Relaxed structures: Pm-3m LaZn(110) on Fm-3m CaF2(110)

3 cells of LaZn(110) on 3 of CaF2(110), with [1-11] along [1-1-2]; the film is strained by +2.7% and +2.7% in the plane and −2.4% along its normal. The learned potential PET-MAD placed the film on the substrate, for up to three pairs of terminations. DFT then relaxed up to 6 Å on each side of the interface, with the rest of the substrate held and the rest of the film rigid, and the same atoms of each slab alone.

The strained slab of Pm-3m LaZn(110) alone (15 La and 15 Zn atoms), relaxed in r2SCAN+rVV10:
30
Lattice="3.8374 5.4269 0 -7.6747 5.4269 0 0 0 24" pbc="T T F"
La -2.569 1.821 6.887
La 2.548 3.63 6.886
La -3.849 5.438 6.887
Zn 0.629 0.916 6.985
Zn -0.65 4.533 6.985
Zn -1.929 8.15 6.985
Zn -3.201 3.631 9.332
Zn 1.915 5.44 9.332
Zn -4.48 7.25 9.332
La -0.005 2.725 9.458
La -6.4 4.534 9.457
La -1.284 6.343 9.458
Zn 0.633 0.917 11.999
La -2.565 1.822 11.999
La 2.551 3.631 11.999
Zn -0.646 4.535 11.999
La -3.844 5.44 11.999
Zn -1.926 8.153 11.999
La -0.007 2.722 14.511
La -6.403 4.531 14.511
La -1.286 6.34 14.511
Zn -3.203 3.63 14.622
Zn 1.913 5.439 14.622
Zn -4.483 7.248 14.622
Zn 0.628 0.918 17.015
Zn -0.651 4.536 17.015
Zn -1.93 8.154 17.015
La -2.571 1.821 17.071
La 2.546 3.63 17.071
La -3.85 5.439 17.071
